Relaxed structures from a DFT study of interstitial F in HfO2 (P21/c)

They can include metastable forms, forms that only their symmetry keeps from distorting, and reference structures, such as a clean host or a free molecule. Many lattices were held, and may come from another functional. Learned potentials proposed many of the starting structures, and made any amorphous part.

A supercell with the defect (1 F, 32 Hf and 64 O atoms, charge -1), relaxed in r2SCAN:
97
Lattice="1.7293 0 -10.4475 9.3624 0 5.2101 -5.1136 -10.3633 0.0068" pbc="T T T"
O -1.336 -8.587 -9.611
Hf 0.412 -2.361 -9.345
Hf -2.476 -10.147 -8.917
O 4.457 -0.711 -8.73
O -0.777 -6.044 -8.64
F 3.249 -2.772 -8.273
O 1.006 -3.863 -7.952
O 1.075 -9.02 -7.939
O 1.537 -6.537 -7.738
O 1.462 -1.263 -7.715
O -1.754 -9.501 -7.012
Hf -0.004 -5.391 -6.762
O 3.246 -4.587 -6.816
Hf 5.109 -0.195 -6.765
Hf 5.079 -5.44 -6.706
Hf 2.25 -2.8 -6.387
Hf 2.204 -7.998 -6.32
Hf 7.294 -2.811 -6.311
O 3.983 -7.039 -6.05
O -1.208 -6.898 -6.025
O 3.941 -1.691 -6.034
O 0.625 -3.912 -5.358
O 0.616 -9.105 -5.331
O 5.749 -9.137 -5.327
O 5.731 -3.925 -5.332
O 1.115 -6.454 -5.138
O 6.227 -6.438 -5.097
O 6.233 -1.253 -5.103
O 1.124 -1.249 -5.128
O 2.94 -3.41 -4.469
O -2.185 -8.636 -4.401
O 2.919 -8.639 -4.401
O 8.047 -3.453 -4.417
Hf -0.44 -2.374 -4.154
Hf 4.657 -7.576 -4.126
Hf -0.458 -7.546 -4.134
Hf 4.655 -2.358 -4.138
Hf 1.782 -4.944 -3.786
Hf -3.362 -10.15 -3.694
Hf 1.739 -10.138 -3.688
Hf 6.869 -4.953 -3.69
O 3.494 -6.051 -3.468
O -1.637 -6.048 -3.409
O 3.475 -0.862 -3.404
O 8.557 -0.865 -3.427
O 0.162 -9.018 -2.709
O 5.305 -9.007 -2.714
O 0.19 -3.867 -2.743
O 5.309 -3.827 -2.73
O 0.687 -6.505 -2.509
O 5.775 -6.492 -2.479
O 0.68 -1.349 -2.523
O 5.779 -1.319 -2.48
O 2.569 -4.24 -2.018
O -2.627 -9.505 -1.782
O 2.485 -9.467 -1.804
O 7.617 -4.31 -1.805
Hf -0.883 -5.395 -1.52
Hf 4.196 -5.375 -1.53
Hf 4.207 -0.225 -1.5
Hf 9.32 -0.201 -1.526
Hf 1.309 -7.975 -1.078
Hf 6.435 -7.978 -1.085
Hf 1.334 -2.877 -1.146
Hf 6.438 -2.809 -1.082
O -2.049 -6.91 -0.81
O 3.025 -6.874 -0.8
O 2.999 -1.722 -0.796
O 8.144 -1.7 -0.803
O -0.249 -9.109 -0.101
O 4.862 -9.099 -0.107
O -0.215 -3.893 -0.103
O 4.923 -3.932 -0.126
O 0.252 -6.4 0.126
O 5.345 -6.442 0.125
O 0.274 -1.274 0.113
O 5.307 -1.291 0.132
O 2.34 -3.89 0.406
O 2.06 -8.652 0.811
O 7.201 -3.464 0.809
Hf 3.783 -7.559 1.098
Hf -1.309 -7.536 1.099
Hf 3.677 -2.427 1.073
Hf 0.879 -10.178 1.531
Hf 5.998 -4.96 1.521
Hf 0.968 -4.903 1.556
O 7.729 -0.877 1.792
O 2.605 -6.099 1.867
O 4.43 -9.04 2.502
O 4.396 -3.876 2.501
O 4.943 -6.532 2.73
O 4.923 -1.362 2.736
O 1.623 -9.548 3.433
O 6.746 -4.314 3.417
Hf 8.481 -0.238 3.69
Hf 5.577 -7.991 4.143
O 7.304 -1.737 4.412

A supercell with the defect (1 F, 32 Hf and 64 O atoms, charge -1), relaxed in HSE06:
97
Lattice="1.7293 0 -10.4475 9.3624 0 5.2101 -5.1136 -10.3633 0.0068" pbc="T T T"
O -1.326 -8.6 -9.627
Hf 0.409 -2.361 -9.344
Hf -2.472 -10.143 -8.918
O 4.454 -0.715 -8.718
O -0.788 -6.06 -8.623
F 3.242 -2.764 -8.272
O 1.012 -3.87 -7.96
O 1.086 -9.022 -7.946
O 1.523 -6.539 -7.729
O 1.451 -1.265 -7.708
O -1.746 -9.486 -7.027
Hf -0.007 -5.391 -6.762
O 3.255 -4.582 -6.837
Hf 5.104 -0.195 -6.766
Hf 5.077 -5.442 -6.708
Hf 2.255 -2.805 -6.391
Hf 2.206 -8 -6.319
Hf 7.299 -2.811 -6.31
O 3.971 -7.022 -6.034
O -1.218 -6.883 -6.007
O 3.931 -1.679 -6.022
O 0.636 -3.912 -5.363
O 0.627 -9.104 -5.339
O 5.761 -9.133 -5.336
O 5.742 -3.925 -5.342
O 1.106 -6.454 -5.128
O 6.215 -6.439 -5.09
O 6.221 -1.255 -5.094
O 1.11 -1.249 -5.118
O 2.951 -3.428 -4.485
O -2.175 -8.651 -4.417
O 2.93 -8.658 -4.418
O 8.057 -3.47 -4.435
Hf -0.444 -2.374 -4.153
Hf 4.652 -7.575 -4.127
Hf -0.463 -7.545 -4.134
Hf 4.65 -2.359 -4.14
Hf 1.786 -4.942 -3.783
Hf -3.358 -10.15 -3.694
Hf 1.744 -10.139 -3.687
Hf 6.874 -4.952 -3.692
O -1.646 -6.062 -3.392
O 3.482 -6.067 -3.449
O 3.465 -0.878 -3.39
O 8.545 -0.883 -3.408
O 0.174 -9.021 -2.718
O 5.315 -9.009 -2.724
O 0.202 -3.868 -2.749
O 5.319 -3.829 -2.739
O 0.674 -6.506 -2.499
O 5.765 -6.491 -2.472
O 0.669 -1.348 -2.515
O 5.768 -1.319 -2.473
O 2.575 -4.231 -2.023
O -2.616 -9.49 -1.798
O 2.495 -9.455 -1.82
O 7.625 -4.296 -1.822
Hf -0.887 -5.395 -1.52
Hf 4.193 -5.378 -1.531
Hf 4.204 -0.226 -1.501
Hf 9.317 -0.204 -1.525
Hf 1.314 -7.977 -1.078
Hf 6.439 -7.978 -1.086
Hf 1.34 -2.876 -1.146
Hf 6.442 -2.811 -1.083
O -2.059 -6.893 -0.791
O 3.019 -6.866 -0.788
O 2.991 -1.709 -0.781
O 8.133 -1.686 -0.784
O -0.238 -9.108 -0.109
O 4.874 -9.098 -0.116
O -0.204 -3.89 -0.113
O 4.932 -3.932 -0.134
O 0.242 -6.402 0.134
O 5.336 -6.444 0.132
O 0.259 -1.27 0.121
O 5.298 -1.291 0.139
O 2.34 -3.881 0.408
O 2.07 -8.667 0.794
O 7.211 -3.48 0.791
Hf 3.781 -7.559 1.097
Hf -1.312 -7.534 1.101
Hf 3.679 -2.42 1.073
Hf 0.884 -10.177 1.531
Hf 6.002 -4.959 1.52
Hf 0.974 -4.902 1.553
O 7.719 -0.894 1.81
O 2.601 -6.109 1.872
O 4.441 -9.042 2.493
O 4.408 -3.875 2.491
O 4.933 -6.532 2.737
O 4.916 -1.358 2.747
O 1.634 -9.53 3.415
O 6.756 -4.298 3.399
Hf 8.477 -0.239 3.69
Hf 5.582 -7.992 4.143
O 7.293 -1.719 4.431

A supercell with the defect (1 F, 32 Hf and 64 O atoms, charge -1), relaxed in PBEsol:
97
Lattice="1.7293 0 -10.4475 9.3624 0 5.2101 -5.1136 -10.3633 0.0068" pbc="T T T"
O -1.333 -8.589 -9.613
Hf 0.414 -2.356 -9.344
Hf -2.479 -10.142 -8.918
O 4.453 -0.714 -8.727
O -0.779 -6.045 -8.639
F 3.238 -2.774 -8.272
O 1.002 -3.863 -7.951
O 1.075 -9.019 -7.939
O 1.538 -6.537 -7.74
O 1.46 -1.264 -7.717
O -1.751 -9.501 -7.014
Hf 0 -5.396 -6.761
O 3.245 -4.589 -6.816
Hf 5.111 -0.2 -6.765
Hf 5.081 -5.442 -6.706
Hf 2.245 -2.804 -6.385
Hf 2.202 -8.002 -6.32
Hf 7.292 -2.816 -6.312
O 3.982 -7.039 -6.049
O -1.21 -6.899 -6.024
O 3.938 -1.691 -6.032
O 0.624 -3.913 -5.356
O 0.617 -9.105 -5.33
O 5.749 -9.137 -5.326
O 5.731 -3.926 -5.33
O 1.115 -6.454 -5.139
O 6.227 -6.437 -5.099
O 6.233 -1.252 -5.107
O 1.123 -1.249 -5.129
O 2.942 -3.411 -4.468
O -2.182 -8.636 -4.403
O 2.922 -8.639 -4.403
O 8.048 -3.453 -4.418
Hf -0.438 -2.37 -4.152
Hf 4.66 -7.571 -4.126
Hf -0.456 -7.541 -4.134
Hf 4.658 -2.354 -4.138
Hf 1.78 -4.939 -3.785
Hf -3.364 -10.145 -3.694
Hf 1.737 -10.133 -3.689
Hf 6.868 -4.948 -3.691
O 3.491 -6.052 -3.464
O -1.639 -6.047 -3.408
O 3.473 -0.862 -3.404
O 8.554 -0.865 -3.425
O 0.162 -9.017 -2.708
O 5.306 -9.007 -2.713
O 0.191 -3.867 -2.742
O 5.31 -3.827 -2.728
O 0.686 -6.506 -2.511
O 5.776 -6.494 -2.482
O 0.68 -1.349 -2.524
O 5.779 -1.321 -2.484
O 2.57 -4.242 -2.015
O -2.624 -9.504 -1.785
O 2.487 -9.467 -1.806
O 7.618 -4.313 -1.806
Hf -0.88 -5.399 -1.519
Hf 4.199 -5.382 -1.53
Hf 4.21 -0.229 -1.502
Hf 9.321 -0.205 -1.524
Hf 1.306 -7.979 -1.078
Hf 6.434 -7.983 -1.086
Hf 1.333 -2.88 -1.144
Hf 6.437 -2.815 -1.084
O -2.051 -6.911 -0.809
O 3.024 -6.876 -0.799
O 2.997 -1.718 -0.795
O 8.142 -1.7 -0.801
O -0.248 -9.11 -0.1
O 4.863 -9.1 -0.105
O -0.213 -3.894 -0.101
O 4.923 -3.933 -0.124
O 0.252 -6.398 0.124
O 5.346 -6.441 0.122
O 0.271 -1.272 0.11
O 5.307 -1.291 0.13
O 2.344 -3.883 0.409
O 2.062 -8.651 0.81
O 7.203 -3.464 0.808
Hf 3.786 -7.554 1.099
Hf -1.307 -7.531 1.098
Hf 3.684 -2.42 1.072
Hf 0.877 -10.173 1.53
Hf 5.996 -4.956 1.521
Hf 0.967 -4.895 1.558
O 7.728 -0.877 1.793
O 2.605 -6.095 1.865
O 4.431 -9.039 2.504
O 4.4 -3.875 2.503
O 4.942 -6.533 2.727
O 4.922 -1.364 2.732
O 1.624 -9.549 3.431
O 6.749 -4.314 3.416
Hf 8.483 -0.243 3.691
Hf 5.574 -7.996 4.141
O 7.301 -1.737 4.413

A supercell with the defect (1 F, 32 Hf and 64 O atoms, charge -1), relaxed in RPBE:
97
Lattice="1.7293 0 -10.4475 9.3624 0 5.2101 -5.1136 -10.3633 0.0068" pbc="T T T"
O -1.363 -8.55 -9.575
Hf 0.411 -2.358 -9.348
Hf -2.475 -10.153 -8.916
O -0.754 -6.005 -8.677
F 3.302 -2.774 -8.257
O 1.062 -9.013 -7.93
O 1.002 -3.85 -7.946
O 1.552 -6.539 -7.752
O 1.474 -1.266 -7.724
O -1.77 -9.532 -6.985
Hf 0 -5.392 -6.764
O 3.216 -4.613 -6.772
Hf 5.115 -0.195 -6.765
Hf 5.073 -5.435 -6.702
Hf 2.247 -2.795 -6.376
Hf 2.205 -7.996 -6.321
Hf 7.288 -2.814 -6.311
O 4.012 -7.081 -6.085
O -1.188 -6.929 -6.06
O 3.955 -1.7 -6.04
O 0.609 -3.913 -5.352
O 0.603 -9.108 -5.322
O 5.736 -9.149 -5.314
O 5.712 -3.924 -5.321
O 1.127 -6.454 -5.152
O 6.24 -6.431 -5.106
O 1.139 -1.244 -5.138
O 6.252 -1.246 -5.114
O -2.203 -8.606 -4.372
O 2.897 -8.599 -4.369
O 2.92 -3.373 -4.439
O 8.022 -3.418 -4.384
Hf -0.437 -2.373 -4.154
Hf 4.664 -7.578 -4.127
Hf -0.454 -7.545 -4.136
Hf 4.661 -2.352 -4.134
Hf 1.782 -4.945 -3.794
Hf -3.366 -10.149 -3.691
Hf 1.735 -10.133 -3.687
Hf 6.864 -4.951 -3.688
O 3.522 -6.019 -3.508
O 8.579 -0.826 -3.463
O -1.618 -6.018 -3.442
O 3.494 -0.829 -3.426
O 0.144 -9.01 -2.698
O 5.291 -9.005 -2.702
O 0.172 -3.867 -2.737
O 5.298 -3.821 -2.717
O 0.707 -6.504 -2.522
O 5.79 -6.496 -2.488
O 0.692 -1.352 -2.533
O 5.796 -1.319 -2.488
O 2.56 -4.257 -2.015
O 2.466 -9.494 -1.773
O 7.6 -4.341 -1.772
O -2.651 -9.535 -1.748
Hf -0.881 -5.397 -1.522
Hf 4.2 -5.373 -1.533
Hf 4.208 -0.225 -1.497
Hf 9.324 -0.198 -1.526
Hf 1.302 -7.973 -1.077
Hf 6.432 -7.98 -1.085
Hf 1.325 -2.883 -1.148
Hf 6.435 -2.807 -1.079
O -2.029 -6.948 -0.845
O 3.037 -6.893 -0.826
O 3.013 -1.748 -0.822
O 8.165 -1.73 -0.836
O -0.264 -9.112 -0.09
O 4.846 -9.101 -0.097
O -0.233 -3.901 -0.093
O 4.912 -3.933 -0.114
O 0.264 -6.397 0.116
O 5.357 -6.438 0.115
O 0.294 -1.283 0.105
O 5.32 -1.29 0.123
O 2.339 -3.911 0.396
O 2.039 -8.625 0.841
O 7.181 -3.431 0.845
Hf 3.784 -7.557 1.1
Hf -1.31 -7.538 1.096
Hf 3.671 -2.436 1.07
Hf 0.873 -10.18 1.53
Hf 5.993 -4.961 1.523
Hf 0.956 -4.909 1.558
O 2.75 -0.681 1.68
O 7.749 -0.842 1.758
O 2.61 -6.084 1.858
O 4.413 -9.035 2.513
O 4.381 -3.879 2.512
O 4.955 -6.534 2.72
O 4.93 -1.374 2.722
O 1.596 -9.589 3.469
O 6.724 -4.35 3.452
Hf 8.483 -0.241 3.689
Hf 5.568 -7.99 4.143
O 7.326 -1.775 4.376
